Relaxed structures from a DFT study of an interstitial O2 molecule in amorphous InGaZnO4 (cooled at 3 K/ps)

They can include metastable forms and reference structures, such as a clean host or a free molecule. Learned potentials proposed many of the starting structures, and made any amorphous part.

A periodic cell (Ga24In24O98Zn24, net moment 2 μB), relaxed in r2SCAN:
170
Lattice="12.8775 0 0 0 12.8775 0 0 0 12.8775" pbc="T T T"
O 5.321 4.385 0.334
O 12.087 3.057 0.384
O 5.472 1.488 0.457
O 10.674 10.781 0.492
O 9.989 1.022 0.643
O 8.388 8.645 0.555
O 11.327 7.43 0.726
O 1.248 10.151 0.75
Zn 11.764 0.483 0.911
Zn 9.126 12.105 0.944
In 3.311 4.72 1.028
O 5.747 8.571 1.046
In 3.438 11.145 1.123
O 11.323 3.443 1.243
O 9.295 5.366 1.232
Ga 8.028 6.854 1.189
Zn 10.223 9.011 1.216
In 2.194 8.211 1.446
Zn 12.413 10.723 1.351
O 0.667 1.241 1.515
O 5.556 11.537 1.469
O 3.545 6.645 1.712
In 7.027 10.033 1.748
Ga 6.043 0.418 1.827
In 8.79 2.362 1.772
O 1.47 4.176 1.868
Ga 10.687 6.306 2.012
Zn 6.109 4.653 2.152
O 7.81 0.551 2.253
O 6.758 6.434 2.464
O 8.754 10.901 2.509
O 3.535 9.359 2.647
Ga 0.969 2.629 2.708
O 7.173 3.248 2.741
O 0.761 7.464 2.678
O 9.442 7.558 2.669
O 11.821 12.34 2.683
In 5.034 7.708 2.82
O 11.649 9.521 2.804
O 2.598 12.01 2.773
Zn 0.728 5.568 2.994
Zn 0.862 12.666 2.983
O 4.284 4.221 3.062
O 11.663 5.374 3.186
O 5.194 1.02 3.354
Ga 4.214 2.492 3.636
O 9.843 2.609 3.638
O 2.409 2.096 3.774
Ga 0.006 8.637 3.816
O 6.641 9.026 3.789
In 10.544 10.955 3.785
O 12.464 2.704 3.94
Zn 8.095 12.462 3.869
Zn 11.179 1.13 4.115
Ga 10.912 4.09 4.286
In 8.467 8.031 4.343
In 2.967 10.704 4.294
In 7.884 3.317 4.636
Zn 3.539 5.3 4.62
O 6.512 11.742 4.639
O 1.657 5.516 4.688
O 1.105 9.881 4.657
O 9.808 12.671 4.722
O 4.701 6.92 4.775
O 0.754 0.139 4.893
O 9.253 4.867 4.861
O 9.408 9.726 5.068
Ga 6.144 10.093 5.258
Ga 2.286 1.118 5.379
In 5.618 0.511 5.491
O 4.398 2.262 5.533
O 12.485 7.868 5.466
O 7.583 1.499 5.621
O 6.313 4.497 5.59
O 3.476 12.554 5.561
O 4.334 9.92 5.668
Ga 0.982 6.683 5.866
Zn 12.809 2.715 6.012
O 11.741 4.289 5.964
Ga 6.027 6.287 5.964
O 7.737 7.093 6.009
O 11.804 10.687 6.233
O 11.345 1.313 6.284
Zn 3.893 8.151 6.4
Ga 0.516 9.44 6.459
Ga 5.058 3.573 6.639
O 3.81 4.893 6.614
Zn 8.867 5.459 6.585
In 9.316 0.886 6.66
O 2.017 8.045 6.658
Ga 10.028 10.306 6.697
In 12.673 12.602 6.682
O 1.475 1.961 6.813
O 6.903 9.906 6.933
O 1.44 11.038 7.243
O 5.389 7.335 7.361
O 0.647 5.82 7.488
In 3.447 11.759 7.519
O 9.443 11.869 7.544
O 5.606 12.651 7.508
Ga 11.804 5.125 7.584
Zn 7.707 8.309 7.676
O 10.23 6.022 7.885
O 9.571 8.979 7.85
Zn 2.498 5.031 7.99
O 9.04 2.479 8.135
O 5.811 2.753 8.065
O 7.627 5.042 8.069
Ga 6.224 11.021 8.236
O 0.023 8.85 8.315
Zn 1.25 7.395 8.728
O 0.162 0.207 8.764
O 3.245 0.495 8.829
Zn 1.726 1.685 8.845
O 4.519 10.444 8.777
Ga 7.427 3.345 8.862
O 11.922 3.795 8.871
In 0.483 10.922 9.128
O 3.043 6.626 9.161
In 5.262 1.084 9.273
Ga 10.235 3.24 9.334
O 2.265 3.648 9.318
Ga 8.888 6.1 9.256
In 5.207 6.724 9.305
O 7.448 7.378 9.416
In 10.969 8.777 9.386
O 11.351 10.898 9.401
Ga 9.299 11.404 9.385
O 7.437 11.597 9.439
O 8.987 4.439 10.122
O 5.251 4.807 10.205
O 7.085 2.123 10.318
O 0.574 6.248 10.299
In 11.877 0.78 10.446
O 10.027 7.177 10.479
O 1.889 10.486 10.49
O 9.957 12.707 10.517
Ga 3.654 3.882 10.559
In 0.356 4.135 10.634
O 9.408 9.912 10.597
Zn 3.795 10.956 10.559
O 0.714 2.056 10.924
O 10.534 2.347 10.88
O 5.096 12.448 10.87
O 4.358 2.244 10.978
Zn 2.568 6.592 11.111
In 8.202 8.345 11.274
O 12.3 9.092 11.267
O 6.458 9.543 11.29
Zn 6.804 11.438 11.304
O 4.682 7.214 11.363
In 8.769 1.241 11.543
Zn 11.017 10.88 11.493
In 12.085 6.982 11.741
O 11.548 4.954 11.779
O 2.617 4.713 11.88
Zn 5.875 5.724 11.941
Ga 1.183 9.504 11.859
Ga 4.357 0.754 12.098
In 9.467 4.704 12.14
O 12.518 12.537 12.121
Zn 6.268 2.887 12.159
O 7.697 6.329 12.21
Ga 5.104 8.781 12.235
O 3.699 9.941 12.299
Zn 1.249 0.847 12.441
O 1.625 7.754 12.35
O 7.796 12.498 12.473
O 8.217 3.043 12.7
O 2.893 12.819 12.733

A periodic cell (Ga24In24O98Zn24, net moment 2 μB), relaxed in HSE06:
170
Lattice="12.8775 0 0 0 12.8775 0 0 0 12.8775" pbc="T T T"
O 5.32 4.384 0.338
O 12.146 3.088 0.373
O 5.472 1.47 0.455
O 8.381 8.631 0.547
O 10.669 10.764 0.487
O 9.988 1.03 0.648
O 11.319 7.404 0.722
O 1.245 10.138 0.744
Zn 11.761 0.48 0.918
Zn 9.116 12.109 0.924
In 3.318 4.727 1.047
O 5.74 8.578 1.048
In 3.436 11.146 1.115
O 11.374 3.467 1.197
O 9.283 5.375 1.222
Ga 8.017 6.852 1.179
Zn 10.219 8.988 1.194
Zn 12.41 10.697 1.351
O 0.669 1.253 1.53
In 2.192 8.206 1.454
O 5.553 11.531 1.481
O 3.537 6.642 1.736
In 7.014 10.027 1.747
Ga 6.032 0.41 1.832
In 8.78 2.346 1.772
O 1.49 4.184 1.901
Ga 10.666 6.304 2.019
O 7.797 0.551 2.249
Zn 6.107 4.64 2.158
O 6.735 6.433 2.431
O 8.729 10.907 2.486
O 3.534 9.349 2.635
Ga 0.982 2.634 2.721
O 7.193 3.254 2.75
O 0.757 7.485 2.686
O 9.425 7.549 2.682
O 11.836 12.311 2.658
In 5.032 7.704 2.812
O 11.64 9.514 2.815
O 2.594 11.978 2.77
Zn 0.718 5.586 3.009
Zn 0.87 12.677 2.985
O 4.284 4.205 3.071
O 11.649 5.368 3.18
O 5.196 1.02 3.358
O 9.856 2.606 3.612
Ga 4.214 2.484 3.653
In 10.506 10.963 3.716
O 2.413 2.083 3.791
Ga 0.004 8.65 3.831
O 6.655 9.033 3.785
O 12.47 2.701 3.943
Zn 8.088 12.504 3.885
Zn 11.18 1.132 4.126
Ga 10.915 4.082 4.284
In 8.48 8.073 4.348
In 2.966 10.683 4.282
In 7.888 3.305 4.637
Zn 3.54 5.303 4.628
O 1.663 5.552 4.694
O 1.112 9.881 4.672
O 6.522 11.752 4.661
O 9.823 12.656 4.71
O 4.719 6.917 4.767
O 0.735 0.134 4.898
O 9.259 4.819 4.889
O 9.449 9.741 5.059
Ga 6.141 10.097 5.247
Ga 2.269 1.096 5.38
In 5.616 0.51 5.495
O 4.433 2.262 5.535
O 12.495 7.882 5.478
O 7.608 1.482 5.603
O 6.331 4.503 5.604
O 4.338 9.902 5.626
O 3.47 12.551 5.568
Ga 0.986 6.7 5.883
Zn 12.8 2.703 6.011
O 11.754 4.29 5.957
Ga 6.041 6.295 5.955
O 7.745 7.108 5.992
O 11.339 1.297 6.288
O 11.842 10.692 6.304
Zn 3.9 8.153 6.397
Ga 0.532 9.444 6.478
Ga 5.073 3.579 6.641
O 3.802 4.869 6.615
Zn 8.862 5.469 6.586
In 9.322 0.882 6.666
O 2.022 8.053 6.668
Ga 10.061 10.324 6.688
In 12.679 12.606 6.695
O 1.464 1.935 6.812
O 6.876 9.9 6.929
O 1.456 11.045 7.267
O 5.378 7.304 7.365
O 0.639 5.828 7.496
In 3.435 11.798 7.531
O 9.461 11.876 7.545
O 5.601 12.669 7.509
Ga 11.797 5.129 7.57
Zn 7.73 8.326 7.674
O 9.589 9.001 7.836
O 10.229 6.023 7.882
Zn 2.503 5.033 8.003
O 9.044 2.472 8.131
O 5.819 2.755 8.066
O 7.639 5.033 8.078
Ga 6.209 11.033 8.219
O 0.027 8.848 8.333
O 0.153 0.195 8.77
O 3.251 0.523 8.83
Zn 1.232 7.38 8.754
O 4.504 10.475 8.76
Zn 1.719 1.695 8.853
Ga 7.437 3.335 8.855
O 11.905 3.804 8.859
In 0.485 10.914 9.127
O 3.032 6.626 9.178
In 5.258 1.102 9.273
Ga 10.229 3.24 9.332
O 2.26 3.658 9.338
Ga 8.887 6.094 9.252
In 5.192 6.72 9.305
O 7.461 7.38 9.405
In 10.968 8.791 9.378
O 11.368 10.893 9.436
Ga 9.294 11.403 9.381
O 7.435 11.584 9.415
O 8.991 4.438 10.121
O 5.23 4.82 10.206
O 7.096 2.124 10.313
O 0.563 6.226 10.342
In 11.876 0.761 10.446
O 10.032 7.19 10.46
O 1.866 10.487 10.506
O 9.955 12.694 10.518
Ga 3.648 3.884 10.577
In 0.313 4.128 10.615
O 9.399 9.902 10.576
Zn 3.78 10.961 10.55
O 10.533 2.318 10.85
O 0.694 2.067 10.916
O 5.09 12.464 10.852
O 4.366 2.249 10.981
Zn 2.561 6.571 11.128
O 4.713 7.236 11.347
In 8.196 8.343 11.262
O 12.293 9.049 11.272
O 6.481 9.553 11.309
Zn 6.798 11.455 11.279
In 8.776 1.242 11.534
Zn 10.996 10.873 11.49
O 11.492 4.94 11.747
In 12.008 6.958 11.714
O 2.646 4.713 11.912
Zn 5.862 5.729 11.943
Ga 1.166 9.483 11.86
Ga 4.358 0.754 12.09
In 9.427 4.706 12.141
O 12.514 12.558 12.128
Zn 6.266 2.875 12.171
O 7.698 6.326 12.197
Ga 5.114 8.797 12.232
O 3.735 9.978 12.292
Zn 1.243 0.851 12.448
O 1.689 7.775 12.356
O 7.801 12.509 12.449
O 8.223 3.031 12.703
O 2.898 12.835 12.74

A periodic cell (Ga24In24O98Zn24, charge -1, net moment 1 μB), relaxed in r2SCAN:
170
Lattice="12.8775 0 0 0 12.8775 0 0 0 12.8775" pbc="T T T"
O 5.297 4.365 0.33
O 5.479 1.466 0.434
O 10.689 10.713 0.474
O 9.948 0.925 0.62
O 8.42 8.721 0.552
O 1.249 10.164 0.745
O 11.434 7.404 0.77
Zn 11.793 0.711 0.888
Zn 9.188 12.02 0.908
In 3.298 4.731 1.019
O 9.263 5.506 0.974
O 5.755 8.616 1.034
O 11.937 2.871 1.134
Ga 7.97 6.903 1.065
In 3.448 11.129 1.116
Zn 10.283 8.945 1.23
O 10.816 3.547 1.333
Zn 12.422 10.822 1.325
In 2.194 8.21 1.441
O 0.796 1.181 1.484
O 5.553 11.545 1.481
O 3.585 6.667 1.647
In 7.053 10.06 1.73
Ga 6.023 0.428 1.84
In 8.832 2.31 1.807
O 1.482 4.227 1.873
Ga 10.649 6.235 1.951
Zn 6.125 4.657 2.138
O 7.777 0.557 2.28
O 6.772 6.449 2.422
O 8.765 10.926 2.523
Ga 0.851 2.669 2.603
O 9.468 7.538 2.642
O 3.542 9.351 2.643
O 11.815 12.387 2.639
O 7.235 3.294 2.736
O 0.828 7.471 2.737
In 5.055 7.714 2.794
O 11.688 9.557 2.786
O 2.62 12.002 2.767
Zn 0.673 5.574 3.001
Zn 0.878 12.668 2.954
O 4.29 4.239 3.06
O 11.618 5.429 3.239
O 5.162 1.06 3.345
Ga 4.14 2.511 3.628
O 2.336 2.135 3.746
O 9.815 2.567 3.744
Ga 0.01 8.654 3.812
O 6.664 9.024 3.779
In 10.562 10.97 3.759
Zn 8.103 12.447 3.868
O 12.446 2.719 3.955
Zn 11.195 1.119 4.147
Ga 10.896 4.088 4.297
In 8.492 7.996 4.31
In 2.977 10.695 4.284
Zn 3.513 5.314 4.605
O 6.499 11.748 4.63
In 7.88 3.313 4.655
O 1.632 5.51 4.693
O 1.111 9.896 4.66
O 9.81 12.653 4.738
O 4.701 6.921 4.751
O 0.713 0.129 4.859
O 9.242 4.869 4.905
O 9.44 9.7 5.036
Ga 6.156 10.087 5.241
Ga 2.243 1.117 5.326
In 5.6 0.525 5.468
O 4.372 2.273 5.521
O 12.477 7.895 5.466
O 3.453 12.566 5.535
O 6.327 4.504 5.629
O 7.564 1.506 5.665
O 4.344 9.917 5.662
Ga 6.03 6.303 5.936
Ga 0.957 6.69 5.859
Zn 12.805 2.731 6.006
O 11.722 4.287 5.992
O 7.747 7.087 6
O 11.819 10.705 6.249
O 11.338 1.315 6.304
Zn 3.886 8.154 6.403
Ga 0.514 9.457 6.453
Ga 5.04 3.577 6.63
O 3.788 4.89 6.593
Zn 8.868 5.451 6.643
O 2.009 8.048 6.649
In 9.316 0.883 6.674
Ga 10.038 10.305 6.662
In 12.688 12.626 6.687
O 1.436 1.902 6.802
O 6.914 9.892 6.916
O 1.445 11.052 7.242
O 5.386 7.327 7.344
O 0.635 5.825 7.483
In 3.445 11.771 7.497
O 9.44 11.849 7.52
O 5.59 12.642 7.483
Ga 11.803 5.104 7.625
Zn 7.755 8.304 7.66
O 9.606 8.987 7.835
O 10.237 6.014 7.939
Zn 2.491 5.054 7.977
O 5.796 2.746 8.053
O 9.055 2.471 8.18
O 7.677 5.009 8.165
Ga 6.216 11.008 8.209
O 0.023 8.88 8.309
Zn 1.243 7.409 8.715
O 0.15 0.206 8.774
O 3.237 0.496 8.813
O 4.509 10.441 8.75
Zn 1.706 1.668 8.854
Ga 7.416 3.307 8.862
O 11.934 3.779 8.922
O 3.051 6.634 9.119
In 0.489 10.935 9.127
In 5.248 1.075 9.254
O 2.27 3.645 9.292
In 5.222 6.74 9.298
Ga 10.237 3.237 9.385
Ga 8.929 6.087 9.363
O 7.49 7.386 9.384
In 10.981 8.783 9.382
Ga 9.296 11.429 9.367
O 7.425 11.596 9.408
O 11.364 10.928 9.48
O 5.234 4.812 10.184
O 9.888 0.023 10.29
O 7.065 2.117 10.316
O 9.106 4.472 10.262
O 0.584 6.277 10.263
In 11.858 0.786 10.459
Ga 3.66 3.874 10.535
O 10.082 7.216 10.515
O 1.897 10.486 10.483
Zn 3.808 10.93 10.55
O 9.395 9.956 10.587
In 0.464 4.128 10.67
O 5.098 12.443 10.843
O 0.743 2.012 10.895
O 4.34 2.231 10.96
O 10.546 2.41 11.004
Zn 2.564 6.611 11.08
O 6.393 9.536 11.212
O 4.589 7.227 11.326
In 8.178 8.394 11.257
O 12.33 9.082 11.259
Zn 6.785 11.412 11.267
Zn 11.084 10.778 11.505
In 8.722 1.19 11.562
O 2.6 4.7 11.847
In 12.112 6.962 11.756
O 11.828 4.888 11.934
Zn 5.781 5.723 11.935
Ga 1.21 9.501 11.861
Ga 4.361 0.743 12.078
O 12.475 12.552 12.137
Zn 6.282 2.896 12.178
In 9.854 4.268 12.239
O 7.429 6.588 12.165
Ga 5.099 8.753 12.222
O 3.689 9.919 12.294
Zn 1.266 0.798 12.403
O 1.618 7.746 12.353
O 7.825 12.389 12.455
O 8.196 2.956 12.726
O 2.909 12.772 12.686

A periodic cell (Ga24In24O98Zn24, charge -1, net moment 1 μB), relaxed in HSE06:
170
Lattice="12.8775 0 0 0 12.8775 0 0 0 12.8775" pbc="T T T"
O 5.289 4.37 0.33
O 5.484 1.453 0.434
O 8.412 8.71 0.549
O 10.677 10.695 0.469
O 9.926 0.925 0.613
O 1.248 10.158 0.738
O 11.418 7.373 0.758
Zn 11.778 0.712 0.905
Zn 9.176 12.017 0.882
In 3.301 4.74 1.035
O 9.247 5.512 0.952
Ga 7.954 6.901 1.047
O 5.744 8.621 1.028
In 3.45 11.134 1.109
O 11.89 2.874 1.181
Zn 10.28 8.92 1.222
O 10.806 3.564 1.326
Zn 12.416 10.816 1.307
In 2.189 8.211 1.445
O 0.811 1.218 1.508
O 5.553 11.538 1.496
O 3.573 6.666 1.665
In 7.042 10.05 1.723
Ga 6.018 0.42 1.843
In 8.829 2.303 1.798
O 1.502 4.238 1.908
Ga 10.629 6.216 1.946
Zn 6.122 4.647 2.141
O 7.766 0.568 2.284
O 6.748 6.45 2.386
O 8.741 10.932 2.503
Ga 0.893 2.679 2.635
O 3.54 9.344 2.629
O 11.826 12.38 2.617
O 7.262 3.308 2.738
O 0.812 7.497 2.732
O 9.461 7.522 2.653
In 5.052 7.712 2.782
O 11.685 9.563 2.791
O 2.615 11.975 2.764
Zn 0.661 5.598 3.012
Zn 0.889 12.692 2.952
O 4.293 4.223 3.067
O 11.603 5.415 3.231
O 5.166 1.054 3.35
Ga 4.156 2.503 3.65
O 9.831 2.564 3.724
In 10.535 10.983 3.696
O 2.356 2.131 3.781
Ga 0.01 8.674 3.822
O 6.679 9.03 3.771
Zn 8.099 12.464 3.869
O 12.461 2.716 3.957
Zn 11.199 1.118 4.151
Ga 10.902 4.08 4.304
In 8.509 8.041 4.309
In 2.978 10.68 4.272
In 7.893 3.3 4.649
Zn 3.516 5.314 4.612
O 1.639 5.553 4.694
O 4.72 6.918 4.739
O 1.122 9.898 4.675
O 6.514 11.755 4.658
O 9.821 12.638 4.725
O 0.706 0.121 4.865
O 9.251 4.826 4.928
O 9.482 9.719 5.025
Ga 6.154 10.088 5.23
Ga 2.235 1.092 5.334
In 5.61 0.524 5.475
O 4.419 2.272 5.528
O 12.488 7.912 5.473
O 3.455 12.56 5.547
O 6.347 4.513 5.636
O 4.349 9.896 5.614
O 7.588 1.501 5.658
Ga 6.048 6.312 5.92
Ga 0.963 6.71 5.873
Zn 12.8 2.712 6.003
O 11.738 4.281 5.992
O 7.758 7.104 5.976
O 11.338 1.295 6.301
O 11.855 10.715 6.313
Zn 3.895 8.153 6.391
Ga 0.531 9.464 6.469
Ga 5.064 3.585 6.632
O 3.782 4.862 6.593
Zn 8.868 5.463 6.639
In 9.326 0.876 6.668
O 2.016 8.059 6.657
Ga 10.071 10.324 6.653
In 12.702 12.633 6.703
O 1.423 1.865 6.81
O 6.885 9.886 6.915
O 5.377 7.294 7.343
O 1.457 11.063 7.27
O 0.631 5.832 7.485
In 3.434 11.812 7.513
O 9.454 11.857 7.52
O 5.586 12.663 7.488
Ga 11.803 5.106 7.615
Zn 7.773 8.319 7.653
O 9.622 9.001 7.811
O 10.244 6.018 7.931
Zn 2.495 5.05 7.986
O 5.81 2.75 8.056
O 9.071 2.45 8.181
O 7.698 4.989 8.166
Ga 6.204 11.023 8.194
O 0.027 8.874 8.322
Zn 1.229 7.395 8.735
O 4.495 10.474 8.736
O 0.132 0.193 8.795
O 3.243 0.526 8.82
Zn 1.691 1.669 8.877
Ga 7.438 3.287 8.85
O 11.929 3.789 8.916
O 3.039 6.631 9.13
In 0.477 10.926 9.129
In 5.247 1.096 9.256
O 2.261 3.653 9.315
Ga 8.931 6.079 9.349
In 5.201 6.735 9.293
Ga 10.244 3.231 9.381
O 7.502 7.38 9.367
In 10.976 8.779 9.362
Ga 9.297 11.424 9.362
O 7.43 11.584 9.383
O 11.364 10.904 9.489
O 9.119 4.47 10.25
O 5.208 4.829 10.187
O 7.079 2.111 10.308
O 0.575 6.263 10.297
O 9.902 12.855 10.336
In 11.858 0.771 10.488
O 10.093 7.214 10.493
O 1.869 10.491 10.496
Zn 3.786 10.945 10.542
Ga 3.65 3.878 10.554
O 9.382 9.928 10.559
In 0.439 4.125 10.665
O 5.092 12.461 10.825
O 0.727 2.025 10.901
O 4.355 2.243 10.967
O 10.537 2.387 10.984
Zn 2.561 6.6 11.096
In 8.165 8.386 11.243
O 6.408 9.541 11.219
Zn 6.777 11.423 11.237
O 4.6 7.251 11.307
O 12.316 9.052 11.266
Zn 11.044 10.739 11.497
In 8.724 1.182 11.56
In 12.054 6.941 11.734
O 2.612 4.701 11.873
O 11.787 4.87 11.91
Zn 5.763 5.736 11.935
Ga 1.187 9.491 11.862
Ga 4.367 0.747 12.073
O 7.423 6.592 12.147
Zn 6.279 2.889 12.186
In 9.818 4.274 12.223
Ga 5.101 8.771 12.213
O 12.486 12.575 12.168
O 3.719 9.958 12.285
Zn 1.265 0.814 12.435
O 1.662 7.768 12.357
O 7.813 12.393 12.437
O 8.2 2.952 12.717
O 2.92 12.79 12.697

A periodic cell (Ga24In24O98Zn24, charge -2), relaxed in r2SCAN:
170
Lattice="12.8775 0 0 0 12.8775 0 0 0 12.8775" pbc="T T T"
O 5.287 4.351 0.332
O 5.476 1.452 0.422
O 10.695 10.663 0.466
O 9.912 0.867 0.561
O 8.438 8.725 0.551
O 1.255 10.161 0.735
O 11.463 7.343 0.779
Zn 11.776 0.77 0.877
O 9.23 5.534 0.902
Zn 9.205 11.977 0.877
In 3.288 4.726 1.026
Ga 7.956 6.911 1.047
O 5.764 8.634 1.028
In 3.469 11.124 1.103
O 11.924 2.742 1.224
Zn 10.324 8.889 1.23
O 10.712 3.548 1.338
Zn 12.434 10.871 1.296
O 0.895 1.185 1.432
In 2.197 8.208 1.437
O 5.565 11.555 1.499
O 3.601 6.671 1.623
In 7.069 10.073 1.717
Ga 6.046 0.443 1.841
In 8.924 2.329 1.809
O 1.468 4.268 1.871
Ga 10.633 6.147 1.919
Zn 6.131 4.642 2.138
O 7.791 0.601 2.295
O 6.764 6.448 2.409
Ga 0.652 2.725 2.454
O 8.768 10.945 2.521
O 9.491 7.504 2.632
O 3.55 9.346 2.636
O 11.839 12.4 2.601
O 7.299 3.325 2.713
O 2.638 11.996 2.749
O 0.854 7.477 2.757
In 5.063 7.717 2.784
O 11.707 9.561 2.768
Zn 0.922 12.746 2.913
Zn 0.658 5.585 3.02
O 4.289 4.231 3.054
O 5.16 1.085 3.33
O 11.608 5.414 3.25
Ga 4.072 2.497 3.611
O 2.28 2.135 3.722
In 10.575 10.978 3.719
O 9.813 2.526 3.845
Ga 0.014 8.662 3.81
O 6.686 9.021 3.767
Zn 8.121 12.473 3.864
O 12.45 2.73 3.993
Zn 11.235 1.11 4.163
Ga 10.894 4.065 4.311
In 8.518 7.983 4.295
In 2.978 10.7 4.273
In 7.887 3.304 4.647
Zn 3.518 5.308 4.594
O 6.514 11.756 4.621
O 1.64 5.519 4.7
O 4.708 6.921 4.741
O 1.123 9.892 4.664
O 9.836 12.635 4.739
O 0.689 0.102 4.833
O 9.242 4.876 4.908
O 9.475 9.689 5.013
Ga 6.171 10.09 5.22
Ga 2.209 1.117 5.286
In 5.591 0.532 5.442
O 4.363 2.277 5.51
O 12.484 7.9 5.467
O 3.438 12.57 5.518
O 6.338 4.506 5.629
O 4.359 9.916 5.639
O 7.556 1.5 5.67
Ga 6.04 6.306 5.923
Ga 0.967 6.699 5.861
Zn 12.81 2.741 6.018
O 11.72 4.293 6.01
O 7.758 7.088 5.991
O 11.35 1.31 6.33
O 11.838 10.705 6.268
Zn 3.9 8.159 6.396
Ga 0.522 9.461 6.452
Ga 5.044 3.574 6.613
O 3.794 4.89 6.582
Zn 8.88 5.446 6.649
Ga 10.052 10.311 6.641
In 9.326 0.888 6.655
O 2.022 8.054 6.651
In 12.708 12.632 6.691
O 1.414 1.849 6.803
O 6.92 9.885 6.899
O 1.457 11.05 7.244
O 5.396 7.322 7.337
O 0.646 5.83 7.482
In 3.447 11.785 7.484
O 9.441 11.848 7.504
O 5.587 12.638 7.461
Ga 11.813 5.112 7.636
Zn 7.771 8.3 7.65
O 9.614 8.997 7.821
O 10.247 6.025 7.948
O 5.801 2.747 8.039
Zn 2.505 5.062 7.972
O 9.073 2.469 8.176
O 7.702 4.993 8.18
Ga 6.212 11.002 8.184
O 0.029 8.874 8.304
Zn 1.263 7.416 8.712
O 4.505 10.44 8.73
O 0.156 0.181 8.783
O 3.247 0.5 8.809
Zn 1.703 1.652 8.871
Ga 7.429 3.285 8.851
O 11.95 3.777 8.919
O 3.073 6.636 9.105
In 0.492 10.921 9.126
In 5.263 1.071 9.242
O 2.287 3.645 9.279
In 5.242 6.74 9.296
Ga 9.296 11.419 9.348
Ga 10.253 3.234 9.39
Ga 8.945 6.068 9.383
O 7.505 7.376 9.371
In 10.984 8.774 9.372
O 7.424 11.58 9.383
O 11.365 10.916 9.473
O 5.244 4.807 10.176
O 0.613 6.283 10.249
O 9.878 0.003 10.288
O 7.068 2.088 10.291
O 9.15 4.467 10.292
In 11.858 0.759 10.462
Ga 3.674 3.865 10.527
O 10.088 7.22 10.517
O 1.908 10.45 10.466
Zn 3.812 10.922 10.543
O 9.393 9.951 10.573
In 0.495 4.113 10.662
O 5.107 12.433 10.82
O 0.768 1.986 10.859
O 4.348 2.222 10.949
O 10.569 2.379 10.99
Zn 2.569 6.606 11.072
In 8.184 8.395 11.25
O 6.384 9.514 11.174
Zn 6.781 11.387 11.239
O 4.575 7.217 11.319
O 12.333 9.069 11.252
Zn 11.085 10.77 11.498
In 8.711 1.157 11.575
O 2.61 4.69 11.837
In 12.133 6.947 11.752
O 11.88 4.88 11.9
Zn 5.762 5.705 11.936
Ga 1.209 9.491 11.858
Ga 4.368 0.729 12.06
O 12.479 12.521 12.131
Zn 6.302 2.887 12.199
O 7.364 6.64 12.158
Ga 5.111 8.733 12.214
In 9.942 4.191 12.279
O 3.705 9.906 12.287
Zn 1.272 0.779 12.39
O 1.619 7.737 12.352
O 7.8 12.338 12.457
O 2.92 12.724 12.627
O 8.197 2.928 12.706
